Relaxed structures: W3MoMn8

In W3MoMn8, every Mo atom was replaced by V, Cr or Re. Each began in the structure of W3MoMn8, and the atoms and the lattice relaxed within its symmetry.

W3MoMn8 (P3m1), relaxed in PBEsol (VASP):
{"group": "P3m1", "cell": {"a": 4.656, "c": 7.67}, "sites": [["Mn", "1c", "2/3", "1/3", 0.43], ["Mn", "1c", "2/3", "1/3", 0.9299], ["Mn", "3d", 0.0104, 0.5052, 0.179], ["Mn", "3d", 0.3228, 0.1614, 0.6794], ["Mo", "1b", "1/3", "2/3", 0.8631], ["W", "1a", 0, 0, 0.3645], ["W", "1a", 0, 0, 0.9939], ["W", "1b", "1/3", "2/3", 0.4937]]}

W3MoMn8 (P3m1), relaxed in OFR2 (VASP):
{"group": "P3m1", "cell": {"a": 4.662, "c": 7.668}, "sites": [["Mn", "1c", "2/3", "1/3", 0.4301], ["Mn", "1c", "2/3", "1/3", 0.9301], ["Mn", "3d", 0.0106, 0.5053, 0.1791], ["Mn", "3d", 0.3227, 0.1614, 0.6794], ["Mo", "1b", "1/3", "2/3", 0.8632], ["W", "1a", 0, 0, 0.3647], ["W", "1a", 0, 0, 0.9937], ["W", "1b", "1/3", "2/3", 0.4933]]}

W3MoMn8 (P3m1), relaxed in SCAN (VASP):
{"group": "P3m1", "cell": {"a": 4.645, "c": 7.648}, "sites": [["Mn", "1c", "2/3", "1/3", 0.4306], ["Mn", "1c", "2/3", "1/3", 0.9305], ["Mn", "3d", 0.0117, 0.5059, 0.1793], ["Mn", "3d", 0.321, 0.1605, 0.679], ["Mo", "1b", "1/3", "2/3", 0.8626], ["W", "1a", 0, 0, 0.3643], ["W", "1a", 0, 0, 0.9948], ["W", "1b", "1/3", "2/3", 0.4928]]}

W3VMn8 (P3m1), relaxed in r2SCAN (VASP):
{"group": "P3m1", "cell": {"a": 4.666, "c": 7.64}, "sites": [["Mn", "1c", "2/3", "1/3", 0.4276], ["Mn", "1c", "2/3", "1/3", 0.9274], ["Mn", "3d", 0.0132, 0.5066, 0.1776], ["Mn", "3d", 0.323, 0.1615, 0.681], ["V", "1b", "1/3", "2/3", 0.867], ["W", "1a", 0, 0, 0.3654], ["W", "1a", 0, 0, 0.9907], ["W", "1b", "1/3", "2/3", 0.4968]]}

W3VMn8 (P3m1), relaxed in PBEsol (VASP):
{"group": "P3m1", "cell": {"a": 4.642, "c": 7.625}, "sites": [["Mn", "1c", "2/3", "1/3", 0.428], ["Mn", "1c", "2/3", "1/3", 0.9279], ["Mn", "3d", 0.0123, 0.5062, 0.1776], ["Mn", "3d", 0.3234, 0.1617, 0.681], ["V", "1b", "1/3", "2/3", 0.8658], ["W", "1a", 0, 0, 0.365], ["W", "1a", 0, 0, 0.991], ["W", "1b", "1/3", "2/3", 0.497]]}

W3CrMn8 (P3m1), relaxed in PBEsol (VASP):
{"group": "P3m1", "cell": {"a": 4.622, "c": 7.613}, "sites": [["Cr", "1b", "1/3", "2/3", 0.8619], ["Mn", "1c", "2/3", "1/3", 0.429], ["Mn", "1c", "2/3", "1/3", 0.9291], ["Mn", "3d", 0.0128, 0.5064, 0.1765], ["Mn", "3d", 0.3234, 0.1617, 0.6824], ["W", "1a", 0, 0, 0.3647], ["W", "1a", 0, 0, 0.99], ["W", "1b", "1/3", "2/3", 0.4991]]}

W3ReMn8 (P3m1), relaxed in PBEsol (VASP):
{"group": "P3m1", "cell": {"a": 4.641, "c": 7.651}, "sites": [["Mn", "1c", "2/3", "1/3", 0.43], ["Mn", "1c", "2/3", "1/3", 0.9303], ["Mn", "3d", 0.0111, 0.5056, 0.1784], ["Mn", "3d", 0.3224, 0.1612, 0.6802], ["Re", "1b", "1/3", "2/3", 0.8615], ["W", "1a", 0, 0, 0.3644], ["W", "1a", 0, 0, 0.9917], ["W", "1b", "1/3", "2/3", 0.4964]]}

W3ReMn8 (P3m1), relaxed in OFR2 (VASP):
{"group": "P3m1", "cell": {"a": 4.647, "c": 7.648}, "sites": [["Mn", "1c", "2/3", "1/3", 0.4304], ["Mn", "1c", "2/3", "1/3", 0.9304], ["Mn", "3d", 0.0112, 0.5056, 0.1784], ["Mn", "3d", 0.3222, 0.1611, 0.6803], ["Re", "1b", "1/3", "2/3", 0.8614], ["W", "1a", 0, 0, 0.3645], ["W", "1a", 0, 0, 0.9916], ["W", "1b", "1/3", "2/3", 0.496]]}

W3ReMn8 (P3m1), relaxed in SCAN (VASP):
{"group": "P3m1", "cell": {"a": 4.626, "c": 7.623}, "sites": [["Mn", "1c", "2/3", "1/3", 0.4306], ["Mn", "1c", "2/3", "1/3", 0.9308], ["Mn", "3d", 0.0128, 0.5064, 0.1785], ["Mn", "3d", 0.3205, 0.1603, 0.6801], ["Re", "1b", "1/3", "2/3", 0.8605], ["W", "1a", 0, 0, 0.3639], ["W", "1a", 0, 0, 0.9917], ["W", "1b", "1/3", "2/3", 0.4969]]}
